Relaxed structures: amorphous SiO2/HfO2 with an oxide layer of 75% Y and 25% Zr

Each slab has the added oxide between SiO2 below and HfO2 above. Learned potentials melted, quenched and relaxed it. DFT then relaxed only its middle, for up to 12 steps.

A slab (Hf24O109Si24Y6Zr2), relaxed in r2SCAN:
165
Lattice="10.5 0 0 0 10.5 0 0 0 29" pbc="T T F"
O 4.412 6.795 5.26
O 7.144 5.593 5.362
O 6.762 8.245 5.4
O 9.366 8.758 5.409
O 7.743 0.365 5.594
O 1.712 7.989 5.59
O 9.973 4.476 5.843
O 1.966 5.513 5.796
Si 6.051 6.814 5.775
Si 2.872 6.86 5.981
Si 7.913 9.271 5.989
O 7.751 3.126 6.139
Si 8.308 4.665 6.165
Si 0.274 8.526 6.228
O 5.55 1.588 6.27
Si 7.18 1.645 6.469
Si 0.908 4.649 6.702
O 0.64 10.018 6.72
O 3.124 0.401 6.821
O 1.903 3.441 7.225
Si 4.538 0.977 7.388
O 5.881 6.712 7.387
O 10.245 7.582 7.428
O 8.402 5.485 7.562
O 3.268 7.054 7.559
O 7.734 9.245 7.638
Si 1.796 0.036 7.691
O 4.245 4.676 7.763
O 7.498 1.3 8.047
O 0.429 5.288 8.135
Si 4.544 6.226 8.145
Si 3.195 3.532 8.237
Si 9.655 6.299 8.213
O 5.365 10.351 8.238
O 4.045 2.17 8.346
O 1.057 1.199 8.585
Si 6.973 10.341 8.596
O 2.264 9.379 8.736
O 4.856 6.091 9.706
O 9.266 6.647 9.71
O 3.113 4.12 9.834
Si 0.422 1.289 10.121
O 7.108 9.968 10.123
Si 1.83 9.155 10.299
O 9.364 1.513 10.438
Si 4.538 4.687 10.564
O 1.015 7.77 10.624
O 5.398 3.338 10.735
O 0.815 10.329 10.736
O 1.195 2.421 11.028
Si 10.01 7.276 10.998
O 3.19 9.296 11.173
O 9.094 8.564 11.378
Si 7.573 9.093 11.414
O 6.535 7.857 11.612
Y 5.114 1.516 11.868
O 4.837 5.521 12.004
O 9.99 6.145 12.154
Si 6.08 6.49 12.45
O 3.189 1.792 12.55
Y 8.704 1.755 12.463
O 7.434 5.579 12.542
O 7.462 10.26 12.542
Si 1.657 2.255 12.581
Si 3.3 9.369 12.818
Si 8.94 5.274 13.076
O 9.23 3.7 13.204
O 4.765 9.984 13.156
O 0.332 1.545 13.337
O 3.093 7.831 13.327
O 6.519 2.29 13.366
O 1.749 3.644 13.522
O 2.051 10.061 13.499
O 5.735 7.126 13.894
O 8.882 8.85 14.416
Y 6.555 9.291 14.387
O 2.91 5.83 14.65
O 9.179 5.772 14.604
Si 2.677 4.236 14.716
Si 2.445 7.404 14.732
Y 0.357 10.097 14.677
O 4.188 3.676 14.931
O 0.887 7.76 15.098
Zr 5.943 2.706 15.215
O 9.149 0.969 15.445
Y 10.44 2.769 15.466
Zr 9.236 7.402 15.63
O 6.442 0.743 15.696
O 6.79 4.453 15.73
Y 5.208 6.11 15.742
O 1.392 1.117 15.884
O 1.772 4.019 16.024
O 7.089 7.706 15.989
O 3.304 7.944 16.023
Hf 7.971 0.631 17.039
O 8.587 2.72 17.307
O 8.926 9.227 17.291
O 5.962 2.834 17.523
O 3.604 5.743 17.498
O 8.772 6.231 17.484
O 0.955 9.47 17.589
Hf 1.914 0.902 17.751
O 0.65 2.717 17.764
Hf 7.374 4.359 17.795
O 6.162 6.128 17.795
O 1.042 6.198 17.77
Hf 2.254 7.889 17.84
O 6.449 9.668 17.881
O 3.224 2.428 18.066
Hf 2.16 4.32 18.08
Hf 7.388 7.865 18.052
O 3.426 10.101 18.096
O 8.85 0.764 18.982
Hf 10.064 9.525 19.136
Hf 9.816 2.591 19.191
Hf 4.857 2.728 19.204
Hf 4.714 6.043 19.239
Hf 10.051 6.135 19.181
O 3.659 7.801 19.222
Hf 4.96 9.595 19.212
O 8.824 4.39 19.279
O 8.864 7.864 19.486
O 0.855 0.821 19.599
O 6.156 4.343 19.622
O 3.575 4.382 19.605
O 5.67 0.932 19.726
O 0.829 4.407 19.676
O 6.098 7.828 19.703
O 0.902 7.9 19.654
O 4.906 2.623 21.344
O 10.159 2.622 21.32
O 4.905 6.122 21.343
O 10.158 6.121 21.32
O 4.904 9.622 21.344
O 10.158 9.621 21.32
O 2.188 2.615 21.529
O 7.433 2.624 21.528
O 2.186 6.117 21.527
O 7.432 6.122 21.528
O 2.187 9.618 21.529
O 7.43 9.623 21.53
Hf 1.073 0.867 21.808
Hf 6.317 0.873 21.825
Hf 1.073 4.366 21.805
Hf 6.317 4.372 21.826
Hf 1.072 7.867 21.805
Hf 6.317 7.871 21.825
Hf 3.653 2.616 22.927
Hf 8.91 2.621 22.908
Hf 3.652 6.116 22.925
Hf 8.91 6.12 22.907
Hf 3.653 9.616 22.927
Hf 8.909 9.621 22.908
O 2.504 0.866 23.348
O 4.948 0.87 23.3
O 7.761 0.874 23.343
O 10.2 0.871 23.276
O 2.505 4.367 23.343
O 4.948 4.37 23.301
O 7.763 4.373 23.344
O 10.203 4.368 23.276
O 2.505 7.866 23.343
O 4.948 7.868 23.3
O 7.763 7.871 23.342
O 10.202 7.872 23.274

A slab (Hf24O109Si24Y6Zr2), relaxed in r2SCAN:
165
Lattice="10.5 0 0 0 10.5 0 0 0 29" pbc="T T F"
O 4.008 6.889 5.184
O 0.987 2.714 5.322
O 1.86 5.415 5.31
O 1.375 8.033 5.367
O 0.278 0.039 5.514
O 5.607 4.732 5.554
O 6.736 7.254 5.568
O 9.162 8.438 5.721
Si 2.464 6.873 5.78
O 5.872 1.86 5.905
Si 0.933 4.253 5.943
Si 5.41 6.345 5.878
O 9.908 4.815 6.049
Si 0.179 8.973 6.02
Si 1.073 1.298 6.173
O 6.916 9.828 6.167
O 2.594 0.757 6.394
Si 6.163 3.413 6.371
O 7.766 3.491 6.39
Si 7.649 8.38 6.359
Si 6.219 0.589 6.902
Si 8.824 4.387 7.189
O 2.664 7.051 7.4
O 1.383 4.031 7.472
O 5.21 6.527 7.476
O 4.829 0.07 7.598
O 0.377 8.959 7.619
O 0.527 1.597 7.703
Si 3.307 0.58 7.849
O 5.564 3.476 7.872
O 8.032 5.595 7.869
O 7.292 1.156 8.014
O 7.77 8.082 7.969
Si 3.836 6.4 8.327
O 9.531 3.603 8.429
O 3.46 4.846 8.45
O 3.392 2.081 8.472
Si 0.557 3.048 8.451
Si 4.21 3.451 8.735
O 2.446 10.055 8.812
Si 7.989 6.793 8.924
Si 1.156 9.124 9.008
Si 7.295 1.25 9.662
O 9.385 6.842 9.725
O 4.151 7.144 9.707
O 1.394 7.692 9.735
O 6.764 6.541 9.939
O 8.86 1.051 9.998
O 1.147 3.021 9.981
O 0.23 9.855 10.071
O 6.344 0.04 10.244
O 4.559 3.469 10.274
O 6.919 2.488 10.628
Si 0.263 6.912 10.594
Si 5.397 6.901 10.72
O 0.794 5.404 10.81
Si 9.501 10.396 10.882
O 8.329 9.237 11.154
Si 1.246 3.949 11.35
O 5.718 8.279 11.495
Si 6.726 9.544 11.464
Si 4.369 4.171 11.688
O 4.903 5.712 11.7
O 2.772 4.059 12.016
O 7.681 4.495 12.082
O 10.392 7.435 12.068
Si 6.957 3.091 12.164
O 9.979 0.265 12.357
O 0.277 3.52 12.557
O 5.361 3.324 12.66
Y 9.099 5.705 12.952
O 6.679 10.101 12.972
O 7.653 2.174 13.331
O 7.676 7.389 13.4
Y 9.27 8.861 13.461
O 4.017 7.806 13.842
Y 10.421 1.749 13.899
Zr 5.849 7.835 14.351
Hf 6.987 0.679 14.713
O 2.174 2.108 14.882
O 0.949 10.393 14.885
O 8.819 5.3 14.978
O 10.36 8.063 15.038
O 8.759 10.426 15.004
Y 2.256 8.102 15.084
O 1.691 6.007 15.265
Y 2.687 4.218 15.494
O 5.96 9.608 15.49
O 9.557 2.626 15.631
Si 2.157 0.705 15.715
O 5.718 6.466 15.72
O 3.293 10.05 15.737
O 6.408 2.262 15.839
Zr 7.93 3.825 15.847
Hf 10.145 9.571 16.605
Y 0.01 6.273 16.774
O 1.27 0.913 17.109
O 1.275 4.048 17.072
O 1.188 8.33 17.119
O 3.72 7.838 17.236
O 3.942 4.412 17.293
O 6.528 4.398 17.305
O 9.014 8.053 17.28
Hf 4.815 9.736 17.311
O 3.812 1.238 17.373
O 9.125 4.317 17.448
O 9.266 0.809 17.533
Hf 10.411 2.591 17.681
Hf 5.202 6.35 17.694
Hf 5.301 2.619 17.819
O 6.23 0.596 17.969
O 6.144 8.27 17.982
O 1.392 6.175 18.666
Hf 2.342 8.008 18.85
Hf 2.508 4.466 18.88
Hf 7.902 7.829 18.944
Hf 2.466 0.881 18.989
Hf 7.909 0.968 18.997
Hf 7.807 4.523 19.015
O 1.375 2.639 19.138
O 6.611 6.133 19.117
O 6.709 2.735 19.212
O 3.906 9.714 19.225
O 1.363 9.755 19.23
O 9.197 2.663 19.382
O 3.963 2.779 19.412
O 3.859 6.149 19.353
O 9.101 6.184 19.404
O 8.658 9.655 19.479
O 2.701 0.934 21.073
O 7.951 0.938 21.061
O 2.701 4.434 21.073
O 7.955 4.44 21.058
O 2.697 7.941 21.073
O 7.951 7.948 21.059
O 5.229 0.936 21.267
O 10.483 0.939 21.264
O 5.229 4.439 21.259
O 10.483 4.436 21.261
O 5.227 7.939 21.26
O 10.48 7.94 21.266
Hf 9.368 2.687 21.544
Hf 9.37 6.188 21.542
Hf 9.366 9.691 21.546
Hf 4.115 2.687 21.553
Hf 4.114 6.188 21.553
Hf 4.112 9.688 21.556
Hf 6.706 0.937 22.649
Hf 6.705 4.439 22.643
Hf 6.704 7.939 22.645
Hf 1.452 0.935 22.659
Hf 1.451 4.433 22.657
Hf 1.45 7.937 22.659
O 2.749 2.683 23.029
O 7.999 2.689 23.015
O 2.749 6.186 23.029
O 8.002 6.191 23.012
O 2.748 9.687 23.034
O 8 9.691 23.022
O 0.304 2.688 23.08
O 5.559 2.691 23.074
O 0.307 6.185 23.075
O 5.561 6.19 23.073
O 0.305 9.689 23.08
O 5.559 9.686 23.078

A slab (Hf24O109Si24Y6Zr2), relaxed in r2SCAN:
165
Lattice="10.5 0 0 0 10.5 0 0 0 29" pbc="T T F"
O 7.545 0.778 5.113
O 10.329 0.141 5.229
O 1.851 8.677 5.341
O 4.796 1.503 5.457
O 2.276 0.732 5.607
O 6.737 3.185 5.625
O 2.401 5.958 5.559
Si 8.825 0.057 5.842
O 4.416 7.71 5.842
O 8.548 8.969 5.837
Si 6.364 1.635 5.87
Si 1.202 10.078 5.934
O 6.147 5.694 6.037
Si 2.773 7.508 5.995
O 2.776 3.269 6.117
Si 3.366 1.736 6.224
Si 2.027 4.667 6.527
O 0.393 4.509 6.573
Si 6.69 4.343 6.738
O 9.346 6.672 6.778
Si 5.548 6.995 6.799
Si 8.456 7.984 7.102
O 8.212 4.478 7.28
O 6.854 7.806 7.31
O 8.913 0.657 7.374
Si 9.656 5.201 7.389
O 6.475 1.238 7.452
O 0.888 9.844 7.525
O 2.497 7.604 7.594
O 3.584 1.217 7.74
O 5.593 3.934 7.88
O 2.55 5.073 8.015
O 4.798 6.534 8.159
Si 7.773 1.135 8.436
O 9.142 8.653 8.407
Si 3.217 6.475 8.505
Si 0.05 9.358 8.827
O 10.115 5.268 8.936
O 8.495 2.451 9.039
Si 3.982 1.034 9.253
O 4.76 10.148 9.467
Si 5.492 3.752 9.572
O 0.831 8.231 9.61
O 7.272 0.203 9.687
O 4.867 2.287 9.78
O 10.239 0.101 9.865
O 2.632 1.012 10.144
O 2.816 6.649 10.057
O 8.335 6.52 10.29
Si 9.634 5.651 10.387
O 6.926 3.742 10.467
O 4.788 4.9 10.464
Si 6.024 9.955 10.489
Si 8.393 3.02 10.554
Si 1.557 7.415 10.764
O 6.23 8.435 10.868
O 9.402 4.179 11.102
O 0.392 6.281 11.246
Y 6.481 6.382 11.194
Si 9.957 0.643 11.366
O 8.748 1.741 11.485
Si 2.33 1.69 11.555
O 2.545 3.272 11.6
O 5.596 0.273 11.868
O 2.127 8.322 11.899
O 0.78 1.411 11.975
O 9.636 9.941 12.373
Zr 3.571 4.654 12.644
O 3.183 0.996 12.781
Si 4.579 0.163 13.136
O 8.03 5.843 13.08
O 5.45 5.591 13.166
O 2.14 5.798 13.383
Y 10.295 5.599 13.545
O 4.198 9.119 13.539
O 0.101 7.802 13.651
Si 10.212 9.369 13.782
Y 2.293 7.982 13.953
O 3.691 3.467 14.149
Si 6.806 5.582 14.111
O 10.22 3.498 14.343
O 1.079 10.109 14.289
O 5.179 0.711 14.529
Y 1.459 1.796 14.684
O 9.038 9.442 14.863
O 6.984 4.202 14.962
O 6.733 6.957 15.05
Y 5.159 8.707 15.452
Y 5.148 2.704 15.579
Zr 8.828 3.07 15.719
O 9.821 6.293 15.68
O 3.637 7.2 15.827
Hf 8.393 7.86 15.854
O 7.312 1.727 15.98
O 3.012 1.661 16.213
O 10.309 1.67 16.219
O 6.936 9.167 16.444
O 4.568 4.559 17.293
O 9.088 4.224 17.36
Hf 3.163 6.133 17.441
Hf 6.939 0.423 17.499
O 1.571 4.775 17.519
O 1.412 7.343 17.476
O 4.835 9.836 17.491
Hf 10.311 6.073 17.723
O 8.545 7.104 17.701
O 8.86 9.752 17.677
O 1.586 10.234 17.755
Hf 3.415 0.763 17.921
O 5.361 1.892 17.879
Hf 10.237 0.69 18
O 8.327 1.663 18.439
O 3.536 7.514 18.865
Hf 4.94 3.62 19.005
O 0.165 2.318 19.109
O 3.155 2.361 19.116
Hf 1.552 8.663 19.116
Hf 8.712 3.445 19.187
Hf 1.621 3.679 19.223
Hf 8.514 8.462 19.235
Hf 5.154 8.692 19.268
O 6.696 7.535 19.4
O 10.346 7.486 19.376
O 6.841 4.213 19.488
O 6.79 10.11 19.518
O 10.308 4.835 19.61
O 3.343 4.878 19.636
O 3.341 10 19.685
O 10.405 10.003 19.713
O 1.588 3.626 21.308
O 5.089 3.626 21.305
O 8.592 3.627 21.303
O 1.581 8.877 21.3
O 5.09 8.876 21.3
O 8.6 8.877 21.3
O 1.588 0.904 21.494
O 5.09 0.901 21.496
O 8.591 0.904 21.491
O 1.587 6.152 21.496
O 5.088 6.15 21.497
O 8.589 6.153 21.492
Hf 3.336 5.036 21.79
Hf 6.839 5.037 21.787
Hf 10.337 5.035 21.788
Hf 3.337 10.29 21.783
Hf 6.842 10.289 21.782
Hf 10.339 10.285 21.785
Hf 1.588 2.37 22.889
Hf 5.09 2.373 22.887
Hf 8.591 2.371 22.885
Hf 1.586 7.624 22.884
Hf 5.089 7.623 22.884
Hf 8.591 7.623 22.883
O 3.339 1.224 23.311
O 6.84 1.224 23.31
O 10.339 1.22 23.312
O 3.339 3.666 23.263
O 6.841 3.665 23.258
O 10.335 3.663 23.261
O 3.337 6.477 23.312
O 6.839 6.475 23.31
O 10.336 6.471 23.312
O 3.335 8.916 23.251
O 6.841 8.916 23.252
O 10.34 8.915 23.263

A slab (Hf24O109Si24Y6Zr2), relaxed in r2SCAN:
165
Lattice="10.5 0 0 0 10.5 0 0 0 29" pbc="T T F"
O 3.939 5.173 5.241
O 6.318 6.711 5.218
O 8.316 8.392 5.397
O 9.181 1.003 5.538
O 1.421 1.264 5.472
O 1.202 4.577 5.536
O 3.978 0.631 5.673
O 8.992 4.563 5.735
O 10.44 6.802 5.744
O 5.67 9.144 5.705
O 0.269 9.429 5.673
O 6.534 1.057 5.897
Si 5.37 5.598 5.91
Si 6.825 8.054 5.979
Si 0.126 0.5 6.056
O 6.305 4.277 6.066
Si 2.709 4.539 6.129
Si 9.786 8.22 6.103
Si 10.389 5.257 6.217
Si 5.329 0.082 6.347
Si 2.78 1.459 6.341
O 3.137 3.019 6.426
Si 7.97 1.132 6.62
Si 7.769 4.099 6.724
O 8.038 2.604 7.255
O 4.993 6.322 7.31
O 2.613 5.385 7.513
O 7.034 8.044 7.608
O 0.086 0.824 7.668
O 9.595 8.329 7.718
O 8.042 10.459 7.731
O 2.591 0.856 7.842
O 10.423 5.112 7.852
O 5.168 0.045 7.97
O 7.86 4.992 8.074
Si 8.206 8.943 8.297
Si 3.793 6.082 8.354
Si 1.27 0.757 8.769
Si 9.235 4.966 8.944
O 3.282 7.534 8.851
Si 4.686 0.592 9.477
O 1.072 9.825 9.503
O 4.438 5.273 9.604
O 1.28 1.817 9.949
O 3.861 2.002 9.866
O 9.599 3.62 9.878
O 8.005 8.793 9.855
O 3.85 9.843 10.101
O 9.957 5.901 10.154
O 6.078 0.69 10.301
O 1.831 4.184 10.255
Si 3.512 8.28 10.266
Si 2.508 2.67 10.622
Si 0.283 4.522 10.696
Si 5.014 5.871 10.993
Si 1.025 9.287 11.025
O 4.674 7.479 11.061
O 6.63 5.79 11.165
O 2.159 8.139 11.153
O 10.1 8.618 11.348
Si 8.536 8.972 11.357
Si 6.705 0.82 11.784
O 8.126 10.479 11.805
O 1.312 10.43 12.111
O 7.017 2.364 12.173
O 2.611 2.613 12.213
O 4.332 5.087 12.221
O 0.212 4.379 12.306
O 7.816 7.898 12.32
Si 7.236 6.386 12.568
O 5.731 0.306 12.99
Y 8.94 3.079 13.092
O 8.308 5.324 13.137
Si 0.72 0.198 13.608
O 0.244 1.758 13.645
O 6.013 6.702 13.6
O 10.043 9.615 13.863
Zr 1.704 3.407 13.967
Y 5.647 2.397 14.066
O 2.005 5.44 14.053
Zr 4.118 5.655 14.098
Y 10.288 6.094 14.09
Y 5.72 8.91 14.376
O 3.735 3.497 14.476
O 3.559 7.619 14.517
O 1.849 10.382 14.72
O 7.741 2.534 14.755
O 10.216 4.112 14.837
O 8.486 7.229 14.99
O 5.654 4.724 15.321
O 7.446 10.006 15.294
Hf 9.217 9.023 15.574
Hf 2.622 8.857 15.712
O 4.353 9.905 15.686
Hf 7.136 5.939 16.037
O 1.76 3.251 16.076
O 5.817 7.466 16.185
O 0.583 7.877 16.169
Hf 7.668 1.29 16.345
O 5.691 1.844 16.262
O 9.703 0.288 16.52
Y 3.944 3.472 16.723
Hf 10.462 3.79 16.908
O 9.109 5.473 16.878
O 8.939 2.534 17.449
O 8.747 8.425 17.532
Y 4.985 0.027 17.723
O 3.543 5.522 17.657
O 3.29 8.674 17.677
O 3.515 1.693 17.82
O 6.48 5.699 17.891
Hf 10.095 6.911 18
Hf 5.037 6.994 18.01
O 7.202 0.255 18.064
O 0.768 5.13 18.177
Hf 10.018 0.935 18.343
O 0.755 2.497 18.529
O 5.948 8.588 18.768
O 1.256 10.463 18.893
O 1.232 7.33 19.166
Hf 7.832 8.971 19.236
Hf 2.405 5.515 19.32
Hf 2.441 1.756 19.409
Hf 2.396 8.904 19.484
O 3.144 3.657 19.724
O 9.014 7.273 19.695
O 3.715 0.056 19.788
O 3.739 7.101 19.764
O 9.105 10.486 19.799
O 0.282 1.863 21.39
O 5.533 1.864 21.392
O 0.283 5.372 21.387
O 5.533 5.369 21.391
O 0.285 8.87 21.389
O 5.534 8.87 21.391
O 3.006 1.873 21.585
O 8.255 1.874 21.585
O 3.006 5.372 21.586
O 8.254 5.373 21.584
O 3.006 8.872 21.584
O 8.257 8.871 21.585
Hf 4.121 0.122 21.874
Hf 9.371 0.123 21.872
Hf 4.12 3.623 21.878
Hf 9.369 3.624 21.874
Hf 4.121 7.124 21.875
Hf 9.371 7.122 21.872
Hf 1.535 1.869 22.974
Hf 6.786 1.87 22.976
Hf 1.534 5.371 22.974
Hf 6.786 5.372 22.976
Hf 1.535 8.871 22.974
Hf 6.787 8.871 22.975
O 0.242 0.122 23.346
O 5.493 0.123 23.347
O 0.243 3.624 23.343
O 5.492 3.621 23.349
O 0.242 7.124 23.346
O 5.492 7.125 23.347
O 2.683 0.122 23.398
O 7.934 0.121 23.398
O 2.683 3.621 23.401
O 7.934 3.623 23.401
O 2.683 7.121 23.399
O 7.934 7.12 23.4

A slab (Hf24O109Si24Y6Zr2), relaxed in r2SCAN:
165
Lattice="10.5 0 0 0 10.5 0 0 0 29" pbc="T T F"
O 1.486 5.811 5.038
O 1.448 0.438 5.332
O 2.027 2.975 5.294
O 0.643 8.482 5.395
O 9.312 0.175 5.713
O 3.98 1.221 5.71
O 10.128 4.132 5.791
Si 1.259 4.335 5.752
O 6.756 0.891 5.875
Si 1.515 7.2 5.948
Si 2.407 1.551 6.028
O 5.111 9.277 5.956
Si 0.287 9.986 5.954
O 3.102 7.544 6.161
Si 5.26 0.381 6.28
Si 8.188 0.898 6.687
Si 4.492 8.036 6.839
O 8.543 2.497 7.014
Si 9.067 4.085 7.047
O 7.865 5.227 6.968
O 5.612 6.841 7.035
O 1.867 4.511 7.255
O 0.76 6.857 7.354
O 0.387 9.993 7.577
O 2.063 1.444 7.658
Si 6.961 6.324 7.833
O 5.217 0.581 7.881
O 8.077 10.421 8.033
Si 0.943 5.465 8.175
O 10.018 4.666 8.298
O 7.754 7.709 8.266
O 4.125 8.691 8.296
Si 0.948 0.635 8.579
O 10.362 1.79 9.018
Si 7.776 9.153 8.968
Si 4.861 9.972 8.989
O 6.485 5.434 9.092
O 8.235 3.378 9.392
O 1.69 5.581 9.616
O 6.297 9.404 9.577
O 9.072 9.044 9.93
Si 9.601 2.802 10.064
Si 7.049 4.279 10.104
O 1.027 10.353 10.07
O 4.088 0.052 10.279
O 5.931 3.283 10.619
O 0.125 3.883 10.678
Si 1.617 4.485 10.845
Si 10.241 9.506 10.905
O 2.654 3.27 11.078
O 7.811 5.119 11.243
O 9.097 2.1 11.431
O 0.776 8.4 11.475
Y 2.754 9.48 11.665
Y 5.26 1.698 11.771
O 6.849 0.404 12.132
O 9.53 10.162 12.172
O 1.652 5.226 12.322
O 9.639 6.452 12.606
Si 8.433 5.385 12.691
O 2.97 7.692 12.832
Si 8.131 0.031 13.011
Si 9.435 2.459 12.994
Zr 0.924 7.048 13.086
O 3.708 0.211 13.216
Y 2.344 3.178 13.254
O 8.944 3.97 13.33
O 0.469 2.142 13.373
O 4.753 3.145 13.517
O 7.317 6.103 13.582
O 8.56 1.383 13.862
O 7.892 9.279 13.984
O 1.178 8.811 14.379
O 5.229 8.228 14.466
Hf 7.154 7.639 14.737
Si 3.776 0.587 14.823
Zr 3.355 8.147 14.794
Si 4.689 3.946 14.915
O 2.716 1.769 15.005
O 3.111 4.425 14.97
O 1.011 6.517 15.137
O 5.487 5.325 15.235
O 5.343 0.809 15.279
O 0.4 3.534 15.725
Y 0.622 1.441 15.842
O 8.903 7.361 15.838
O 3.263 9.913 15.854
Hf 1.565 4.929 16.136
Hf 0.079 8.403 16.118
O 9.852 10.198 16.123
O 5.09 3.133 16.249
O 3.613 6.797 16.297
Si 5.622 1.671 16.635
Si 5.151 6.191 16.57
O 6.401 7.208 16.697
O 7.11 1.717 17.28
O 1.756 1.153 17.736
O 1.673 8.428 17.703
O 4.652 1.107 17.837
O 9.752 1.763 17.97
O 7.114 4.761 18.034
O 9.769 4.875 18.025
O 1.921 5.246 18.022
O 4.677 5.484 17.957
Y 8.338 6.596 18.037
Y 8.556 10.434 18.01
O 9.585 8.465 18.061
O 4.293 8.525 18.245
Hf 3.021 10.2 18.252
Hf 8.449 3.306 18.408
Hf 3.059 6.869 18.525
O 6.754 10.163 19.273
Hf 0.631 1.525 19.552
Hf 5.772 4.896 19.606
Hf 0.548 4.957 19.649
O 6.769 6.892 19.561
Hf 5.578 1.529 19.69
Hf 0.351 8.486 19.656
Hf 5.667 8.526 19.709
O 6.97 2.992 19.77
O 1.54 3.23 19.775
O 1.677 10.144 19.767
O 1.615 6.86 19.908
O 4.495 3.264 20.026
O 9.623 10.314 19.999
O 9.541 3.33 20.1
O 4.301 6.695 20.136
O 9.591 6.75 20.067
O 4.276 10.363 20.087
O 0.227 1.524 21.731
O 5.481 1.514 21.742
O 0.229 5.021 21.734
O 5.484 5.017 21.74
O 0.232 8.518 21.735
O 5.485 8.509 21.745
O 2.954 1.509 21.927
O 8.2 1.524 21.934
O 2.954 5.009 21.928
O 8.202 5.026 21.939
O 2.958 8.508 21.933
O 8.203 8.521 21.938
Hf 4.07 3.261 22.22
Hf 9.316 3.274 22.219
Hf 4.072 6.757 22.223
Hf 9.318 6.773 22.223
Hf 4.07 10.26 22.225
Hf 9.315 10.273 22.218
Hf 1.48 1.512 23.314
Hf 6.732 1.519 23.328
Hf 1.481 5.01 23.318
Hf 6.731 5.019 23.33
Hf 1.482 8.51 23.319
Hf 6.733 8.517 23.332
O 0.188 3.269 23.691
O 2.63 3.258 23.741
O 5.437 3.269 23.697
O 0.186 6.767 23.696
O 2.627 6.757 23.742
O 5.434 6.761 23.705
O 0.185 10.273 23.689
O 2.625 10.259 23.742
O 5.434 10.266 23.704
O 7.877 10.271 23.747
O 7.88 3.27 23.75
O 7.88 6.773 23.756

A slab (Hf24O109Si24Y6Zr2), relaxed in r2SCAN:
165
Lattice="10.5 0 0 0 10.5 0 0 0 29" pbc="T T F"
O 3.78 10.468 5.042
O 1.109 0.936 5.121
O 9.047 0.356 5.331
O 6.567 9.819 5.301
O 8.426 7.992 5.459
Si 2.573 0.771 5.801
Si 8.095 9.594 5.833
Si 10.237 1.318 5.956
O 10.096 2.97 5.966
O 6.473 6.124 5.958
Si 5.128 10.182 5.966
O 3.135 2.263 6.14
O 8.878 5.301 6.205
Si 7.968 6.648 6.315
O 5.051 3.951 6.485
O 5.435 1.147 6.648
Si 4.541 2.48 6.936
Si 9.962 4.317 6.928
O 4.681 8.892 6.851
Si 5.628 5.337 7.108
O 0.673 5.413 7.207
O 2.347 10.496 7.237
O 8.275 9.634 7.446
O 10.433 0.871 7.51
O 2.32 7.533 7.626
O 4.578 6.407 7.716
O 7.896 7.128 7.884
Si 3.906 7.888 7.865
Si 0.96 6.769 8.101
O 10.276 7.886 8.089
Si 1.273 0.52 8.341
O 6.603 4.826 8.307
O 9.624 3.639 8.375
Si 8.754 8.41 8.398
O 4.354 2.448 8.543
O 1.824 1.828 9.102
O 4.246 8.522 9.305
O 1.085 9.796 9.367
O 0.36 5.931 9.511
Si 3.188 2.49 9.627
Si 9.75 4.673 9.783
Si 6.651 5.564 9.793
O 6.48 7.197 9.93
O 9.064 8.867 9.949
O 2.955 4.042 9.988
O 8.201 5.229 10.177
Si 5.404 8.311 10.434
Si 0.075 9.277 10.509
O 5.293 5.061 10.675
O 3.728 1.694 10.936
O 6.05 9.649 11.046
O 10.153 3.934 11.147
Si 3.714 4.857 11.167
O 10.364 0.12 11.396
O 0.85 8.131 11.392
O 2.59 5.991 11.542
O 4.584 7.591 11.599
O 8.043 1.516 12.096
Si 1.614 7.02 12.338
Si 3.998 2.238 12.429
Si 9.273 0.566 12.472
O 3.731 3.847 12.472
Zr 6.534 0.224 12.734
O 5.497 1.969 12.98
O 8.467 9.722 12.993
Y 9.593 4.102 13.203
Si 4.437 7.64 13.171
O 8.022 5.775 13.334
O 0.443 6.45 13.308
O 2.763 7.746 13.356
O 3.008 1.458 13.466
O 10.114 1.358 13.656
O 5.208 6.348 13.741
O 4.931 9.106 13.709
Y 9.153 7.776 13.957
O 1.129 3.998 14.215
O 0.505 9.404 14.29
Si 6.709 5.887 14.353
O 6.665 0.413 14.734
Y 2.777 9.684 14.784
Si 10.488 0.301 14.916
Zr 2.172 2.578 14.899
O 6.489 4.444 15.042
O 7.12 7.342 15.06
Y 5.93 2.38 15.549
O 1.343 0.897 15.621
O 9.493 4.311 15.611
Y 0.778 5.686 15.744
O 9.206 0.333 15.831
Y 5.978 9.111 15.776
O 4.187 0.617 15.901
O 9.854 7.337 15.897
O 3.372 3.588 16.018
O 3.7 8.162 16.008
O 7.587 2.286 17.24
O 2.383 5.854 17.436
O 7.665 9.197 17.444
Hf 8.834 4.08 17.466
O 7.726 5.884 17.548
O 5.078 2.466 17.657
O 10.277 5.65 17.743
Hf 9.045 0.59 17.803
O 10.123 2.376 17.753
O 4.912 5.845 17.802
Hf 8.986 7.535 17.777
O 5.11 9.301 17.8
O 10.177 9.323 17.813
Hf 3.904 0.623 17.895
Hf 3.717 7.576 17.95
Hf 3.718 4.128 17.971
O 2.541 9.674 18.106
O 2.534 2.038 18.162
Hf 6.451 2.362 19.182
O 7.545 4.035 19.245
Hf 1.112 5.806 19.228
Hf 6.438 5.825 19.181
O 7.61 0.589 19.294
Hf 0.932 2.502 19.261
Hf 0.994 9.195 19.256
Hf 6.503 9.272 19.253
O 2.285 4.165 19.386
O 2.257 7.521 19.374
O 7.58 7.565 19.428
O 0.033 0.599 19.631
O 10.236 7.514 19.61
O 5.018 0.643 19.661
O 5.024 4.048 19.672
O 10.265 4.117 19.721
O 5.039 7.606 19.677
O 0.957 2.334 21.341
O 6.21 2.335 21.347
O 0.96 5.83 21.339
O 6.209 5.836 21.347
O 0.959 9.332 21.341
O 6.213 9.331 21.345
O 3.685 2.337 21.543
O 8.93 2.335 21.535
O 3.683 5.838 21.541
O 8.932 5.838 21.534
O 3.682 9.339 21.543
O 8.934 9.335 21.535
Hf 4.798 0.587 21.834
Hf 10.047 0.587 21.823
Hf 4.799 4.089 21.832
Hf 10.047 4.086 21.821
Hf 4.796 7.589 21.833
Hf 10.049 7.586 21.822
Hf 2.211 2.336 22.927
Hf 7.464 2.334 22.929
Hf 2.211 5.834 22.927
Hf 7.466 5.836 22.928
Hf 2.209 9.335 22.928
Hf 7.466 9.333 22.929
O 0.918 0.586 23.296
O 6.172 0.585 23.303
O 0.917 4.087 23.295
O 6.171 4.089 23.304
O 8.612 4.086 23.347
O 0.917 7.586 23.296
O 6.17 7.591 23.303
O 3.358 0.587 23.358
O 8.613 0.585 23.35
O 3.359 4.087 23.355
O 3.357 7.586 23.356
O 8.614 7.584 23.352
